Relaxed crystal structures

ZnFeTiO4 (Imma), relaxed in r2SCAN+U:
{"group": "Imma", "cell": {"a": 6.002, "b": 5.878, "c": 8.697}, "sites": [["Fe", "4a", 0, 0, 0], ["Ti", "4d", 0.25, 0.25, 0.75], ["Zn", "4e", 0, 0.25, 0.3877], ["O", "8h", 0, 0.9753, 0.2516], ["O", "8i", 0.2432, 0.25, 0.9734]]}

ZnFe3O4 (C2/c), relaxed in r2SCAN+U:
{"group": "C2/c", "cell": {"a": 10.698, "b": 6.075, "c": 6.028, "beta": 123.93}, "sites": [["Zn", "4c", 0.25, 0.25, 0], ["Fe", "4a", 0, 0, 0], ["Fe", "4b", 0, 0.5, 0], ["Fe", "4d", 0.25, 0.25, 0.5], ["O", "4e", 0, 0.2285, 0.25], ["O", "4e", 0, 0.7291, 0.25], ["O", "8f", 0.2499, 0.0109, 0.2589]]}

ZnFe3O4 (C2/c), relaxed in PBE+U:
{"group": "C2/c", "cell": {"a": 10.902, "b": 6.165, "c": 6.093, "beta": 124.23}, "sites": [["Zn", "4c", 0.25, 0.25, 0], ["Fe", "4a", 0, 0, 0], ["Fe", "4b", 0, 0.5, 0], ["Fe", "4d", 0.25, 0.25, 0.5], ["O", "4e", 0, 0.2255, 0.25], ["O", "4e", 0, 0.7262, 0.25], ["O", "8f", 0.2497, 0.0224, 0.2501]]}

ZnMn2FeO4 (Cmmm), relaxed in r2SCAN+U:
{"group": "Cmmm", "cell": {"a": 8.695, "b": 6.298, "c": 3.079}, "sites": [["Fe", "2a", 0, 0, 0], ["Zn", "2b", 0.5, 0, 0], ["Mn", "4f", 0.25, 0.25, 0.5], ["O", "4g", 0.2364, 0, 0], ["O", "4j", 0, 0.2693, 0.5]]}

ZnMn4Fe2O7 (C2/m), relaxed in r2SCAN+U:
{"group": "C2/m", "cell": {"a": 5.404, "b": 3.123, "c": 17.605, "beta": 94.93}, "sites": [["Zn", "2a", 0, 0, 0], ["Mn", "4i", 0.1463, 0, 0.4271], ["Mn", "4i", 0.4388, 0, 0.2813], ["Fe", "4i", 0.2831, 0, 0.8615], ["O", "2d", 0, 0.5, 0.5], ["O", "4i", 0.087, 0, 0.2085], ["O", "4i", 0.2074, 0, 0.6459], ["O", "4i", 0.3467, 0, 0.0681]]}

ZnMn6O7 (R-3m), relaxed in r2SCAN+U:
{"group": "R-3m", "cell": {"a": 3.142, "c": 53.005}, "sites": [["Zn", "3a", 0, 0, 0], ["Mn", "6c", 0, 0, 0.1427], ["Mn", "6c", 0, 0, 0.2866], ["Mn", "6c", 0, 0, 0.428], ["O", "3b", 0, 0, 0.5], ["O", "6c", 0, 0, 0.0707], ["O", "6c", 0, 0, 0.2147], ["O", "6c", 0, 0, 0.3558]]}

ZnMn4Fe2O7 (P-1), relaxed in r2SCAN+U:
{"group": "P-1", "cell": {"a": 5.401, "b": 5.316, "c": 5.441, "alpha": 99.11, "beta": 99.09, "gamma": 101.37}, "sites": [["Zn", "1a", 0, 0, 0], ["Fe", "2i", 0.8583, 0.429, 0.7181], ["Mn", "2i", 0.7199, 0.8561, 0.4266], ["Mn", "2i", 0.4301, 0.7127, 0.8543], ["O", "2i", 0.9342, 0.2226, 0.3465], ["O", "2i", 0.3463, 0.9186, 0.2165], ["O", "2i", 0.213, 0.3443, 0.9302], ["O", "1h", 0.5, 0.5, 0.5]]}

ZnMn6O7 (R-3), relaxed in r2SCAN+U:
{"group": "R-3", "cell": {"a": 8.309, "c": 7.576}, "sites": [["Zn", "3a", 0, 0, 0], ["Mn", "18f", 0.0488, 0.2393, 0.6673], ["O", "3b", 0, 0, 0.5], ["O", "18f", 0.0481, 0.2342, 0.164]]}

ZnMn4Fe2O7 (C2/m), relaxed in r2SCAN+U:
{"group": "C2/m", "cell": {"a": 9.902, "b": 4.444, "c": 6.788, "beta": 97.02}, "sites": [["Zn", "2a", 0, 0, 0], ["Fe", "4i", 0.4287, 0, 0.2814], ["Mn", "4i", 0.8593, 0, 0.5714], ["Mn", "4i", 0.2831, 0, 0.8544], ["O", "2b", 0, 0.5, 0], ["O", "4i", 0.2095, 0, 0.1412], ["O", "4i", 0.9304, 0, 0.2771], ["O", "4i", 0.6404, 0, 0.4409]]}

ZnFeTi2O6 (P1), relaxed in r2SCAN+U:
{"group": "P1", "cell": {"a": 5.073, "b": 5.088, "c": 5.472, "alpha": 91.6, "beta": 116.16, "gamma": 119.37}, "sites": [["Zn", "1a", 0, 0, 0], ["Fe", "1a", 0.5613, 0.2871, 0.8465], ["Ti", "1a", 0.5665, 0.7898, 0.357], ["Ti", "1a", 0.9825, 0.496, 0.4768], ["O", "1a", 0.0453, 0.8616, 0.6519], ["O", "1a", 0.1047, 0.697, 0.1833], ["O", "1a", 0.4391, 0.5945, 0.6456], ["O", "1a", 0.4856, 0.4144, 0.1708], ["O", "1a", 0.7647, 0.0759, 0.1799], ["O", "1a", 0.7794, 0.207, 0.6491]]}

Cd4ZnFe2O7 (C2/m), relaxed in r2SCAN+U:
{"group": "C2/m", "cell": {"a": 10.304, "b": 4.609, "c": 7.03, "beta": 96.5}, "sites": [["Zn", "2a", 0, 0, 0], ["Fe", "4i", 0.4303, 0, 0.276], ["Cd", "4i", 0.8601, 0, 0.5647], ["Cd", "4i", 0.2859, 0, 0.8529], ["O", "2b", 0, 0.5, 0], ["O", "4i", 0.2151, 0, 0.1474], ["O", "4i", 0.9348, 0, 0.2594], ["O", "4i", 0.6312, 0, 0.4521]]}

ZnMn4Fe2O7 (C2), relaxed in r2SCAN+U:
{"group": "C2", "cell": {"a": 13.665, "b": 3.112, "c": 7.559, "beta": 112.64}, "sites": [["Zn", "2a", 0, 0, 0], ["Mn", "4c", 0.0686, 0.5109, 0.7126], ["Mn", "4c", 0.2132, 0.513, 0.1432], ["Fe", "4c", 0.1441, 0.0063, 0.4299], ["O", "2b", 0, 0.0117, 0.5], ["O", "4c", 0.0719, 0.4771, 0.2128], ["O", "4c", 0.1401, 0.0034, 0.9319], ["O", "4c", 0.2112, 0.5359, 0.6362]]}
